Relaxed point defects in NaNbTe2 (P63/mmc)

Each is one defect in a periodic cell, named by the atoms that it adds and removes. Nearby atoms may have rearranged, and its site needn't be the most stable one. Unless it was free, the lattice is the bulk crystal's, which may come from another functional.

One interstitial Nb atom (Na14Nb15Te28, charge +2, atomic moments summing to 0.8 μB), relaxed in r2SCAN+rVV10:
57
Lattice="7.5869 6.5705 0 -1.8967 9.8557 0 0 0 16.1125" pbc="T T T"
Na 5.569 9.834 0.046
Na 0.052 0.106 0.053
Na 3.87 6.474 0.052
Na 1.334 3.611 0.179
Na 1.928 9.23 0.186
Na 4.305 13.454 0.177
Te 1.89 12.057 2.142
Te -0.032 2.171 2.33
Te 1.919 5.537 2.302
Te 5.702 5.524 2.323
Te -0.048 8.739 2.293
Te 3.842 8.743 2.329
Te 5.736 12.015 2.299
Nb 3.804 4.369 4.029
Nb 0.014 10.931 4.029
Nb 3.785 10.957 4.036
Nb 0.033 4.38 4.058
Nb 1.891 7.701 4.062
Nb 5.692 7.659 4.108
Nb 5.676 14.216 4.061
Te 0.041 2.192 5.832
Te 5.681 5.45 5.84
Te 1.926 5.492 5.813
Te -0.012 8.767 5.825
Te 3.787 8.79 5.841
Te 1.895 12.045 5.774
Te 5.695 12.027 5.821
Na 1.914 3.3 8.047
Na 0.014 6.564 8.025
Na 3.804 6.564 8.05
Na 7.583 6.579 8.047
Na 1.88 9.87 8.05
Na 3.784 13.108 8.045
Na 5.691 9.851 8.054
Te -0.014 4.377 10.297
Te 3.801 4.369 10.314
Te 1.91 7.651 10.289
Te 5.686 7.671 10.299
Te 3.773 10.937 10.318
Te -0.004 10.953 10.309
Te 5.692 14.234 10.27
Nb -0.016 2.194 12.072
Nb 1.889 5.47 12.067
Nb 5.72 5.482 12.058
Nb 0.009 8.738 12.056
Nb 3.785 8.745 12.082
Nb 1.888 12.044 12.099
Nb 5.672 12.073 12.054
Te -0.041 4.387 13.814
Te 3.814 4.428 13.842
Te 1.895 7.632 13.82
Te -0.041 10.901 13.822
Te 5.703 14.241 13.816
Te 5.69 7.653 13.854
Te 3.813 10.935 13.86
Nb 1.853 12.039 15.407
Na -0.004 6.579 16.108

One interstitial Te atom (Na14Nb14Te29, charge -4), loosely relaxed in r2SCAN+rVV10:
57
Lattice="7.5869 6.5705 0 -1.8967 9.8557 0 0 0 16.1125" pbc="T T T"
Na 3.76 13.2 0.032
Na -0.162 5.822 0.059
Na 3.695 6.584 0.087
Na 0.014 0.041 0.228
Te -0.312 2.786 1.691
Te 0.139 8.056 1.751
Te 3.645 8.868 2.218
Te 1.755 11.942 2.22
Te 5.461 5.369 2.313
Te 5.403 11.989 2.319
Te 2.055 5.397 2.404
Te -1.4 10.166 3.239
Nb 5.667 7.999 3.891
Nb -0.057 4.473 3.979
Nb 1.851 7.741 4.008
Nb 5.738 14.094 3.963
Nb 3.774 4.002 4.209
Nb 3.537 11.039 4.198
Nb 0.626 11.203 4.6
Te 5.724 5.615 5.66
Te 0.045 2.359 5.808
Te 1.919 5.511 5.779
Te 3.78 8.754 5.832
Te 0.034 8.695 5.909
Te 5.695 12.041 5.861
Te 2.207 12.226 6.528
Na 0.034 0.133 7.893
Na 0.067 6.51 8.037
Na 3.825 6.496 7.952
Na 5.644 9.875 8.009
Na 1.798 3.36 8.062
Na 1.88 9.737 8.056
Na 4.144 13.509 8.101
Te 5.671 7.638 10.241
Te -0.016 4.36 10.306
Te 3.828 4.379 10.284
Te 1.922 7.65 10.288
Te -0.019 10.92 10.252
Te 3.789 10.952 10.275
Te 5.771 14.258 10.333
Nb -0.049 2.103 12.044
Nb 1.86 12.032 12.036
Nb 1.933 5.479 12.06
Nb 5.72 5.486 12.071
Nb 3.801 8.741 12.067
Nb 0.041 8.769 12.096
Nb 5.662 12.045 12.069
Te 0.008 4.304 13.757
Te 3.82 4.374 13.828
Te -0.026 10.956 13.843
Te 3.723 10.98 13.806
Te 1.92 7.644 13.873
Te 5.675 7.619 13.88
Te 5.72 14.226 13.886
Na 5.241 9.822 15.917
Na 2.021 3.296 16.075
Na 1.737 9.841 16.091

One interstitial Te atom (Na14Nb14Te29, charge +1, atomic moments summing to 0.8 μB), relaxed in r2SCAN+rVV10:
57
Lattice="7.5869 6.5705 0 -1.8967 9.8557 0 0 0 16.1125" pbc="T T T"
Na 0.027 6.579 0.002
Te 0.215 2.555 2.106
Te 5.564 5.165 2.088
Te 1.911 11.929 2.076
Te -0.151 8.86 2.182
Te 3.752 8.876 2.241
Te 5.695 12.031 2.231
Te 2.054 5.663 2.321
Nb 3.794 4.018 4.031
Nb 0.112 4.595 4.031
Nb 4.152 6.782 4.031
Te 6.942 7.052 4.03
Nb 1.675 7.976 4.031
Nb 0.132 11.137 4.031
Nb 3.721 11.065 4.031
Nb 5.6 14.136 4.032
Te 2.053 5.663 5.741
Te 3.753 8.877 5.82
Te 5.694 12.03 5.832
Te -0.15 8.859 5.88
Te 0.212 2.553 5.953
Te 5.563 5.165 5.976
Te 1.911 11.928 5.986
Na 0.023 6.581 8.062
Na 3.835 6.662 8.11
Na 7.563 6.672 8.092
Na 5.681 9.854 8.115
Na 2.043 3.385 8.198
Na 1.868 9.774 8.154
Na 3.852 13.028 8.233
Te 0.02 4.391 10.312
Te 3.85 4.404 10.332
Te 1.909 7.647 10.327
Te 5.725 7.675 10.322
Te 3.813 10.927 10.342
Te 0.028 10.966 10.319
Te 5.733 14.25 10.314
Nb 0.034 2.209 12.087
Nb 1.924 5.467 12.088
Nb 5.746 5.495 12.087
Nb 3.818 8.739 12.087
Nb 0.029 8.779 12.088
Nb 1.922 12.06 12.088
Nb 5.725 12.061 12.088
Te 3.851 4.403 13.843
Te 1.911 7.647 13.848
Te 3.813 10.926 13.833
Te 0.02 4.391 13.864
Te 5.724 7.676 13.853
Te 0.027 10.966 13.855
Te 5.734 14.25 13.862
Na 3.854 13.027 15.943
Na 2.045 3.382 15.974
Na 1.866 9.775 16.021
Na 3.836 6.658 16.066
Na 7.56 6.672 16.083
Na 5.682 9.852 16.063

Nb in place of one Na atom (Na13Nb15Te28, charge +4), relaxed in r2SCAN+rVV10:
56
Lattice="7.5869 6.5705 0 -1.8967 9.8557 0 0 0 16.1125" pbc="T T T"
Na 1.913 3.314 0.019
Nb -1.683 9.779 0.016
Na 3.76 13.137 0.018
Te -0.064 2.085 2.1
Te 5.801 5.571 2.122
Te -0.037 8.744 2.136
Te 1.911 5.458 2.156
Te 3.788 8.764 2.199
Te 5.685 12.014 2.176
Te 1.927 12.053 2.199
Nb 0.013 4.349 3.911
Nb 3.826 4.414 3.916
Nb 1.885 7.629 3.921
Nb -0.027 10.955 3.889
Nb 5.676 14.185 3.935
Nb 5.662 7.67 3.971
Nb 3.807 10.942 3.967
Te 0.004 2.184 5.707
Te 1.902 5.451 5.695
Te 5.701 5.469 5.718
Te -0.009 8.761 5.676
Te 3.754 8.75 5.737
Te 5.724 12.019 5.732
Te 1.88 12.062 5.694
Na 0.001 0.001 8.048
Na 0.013 6.603 8.043
Na 3.804 13.141 8.045
Na 1.875 3.28 8.057
Na 3.791 6.565 8.056
Na 5.675 9.844 8.052
Na 1.879 9.868 8.056
Te -0.038 4.427 10.364
Te 3.784 4.365 10.361
Te 1.904 7.695 10.416
Te 5.69 7.677 10.382
Te -0.011 10.947 10.411
Te 3.78 10.972 10.421
Te 5.693 14.26 10.406
Nb -0.007 2.253 12.136
Nb 1.893 5.458 12.139
Nb 5.668 5.482 12.142
Nb -0.012 8.776 12.225
Nb 3.837 8.773 12.184
Nb 1.867 12.066 12.188
Nb 5.673 12.09 12.189
Te -0.002 4.403 13.92
Te 3.781 4.404 13.916
Te 1.931 7.647 13.91
Te 3.778 10.964 13.93
Te 5.807 7.615 13.975
Te -0.1 10.969 13.979
Te 5.639 14.325 14.002
Na 0.029 6.527 16.089
Na 3.804 6.588 16.109
Na 1.939 9.855 16.098
Na 5.657 9.865 16.074
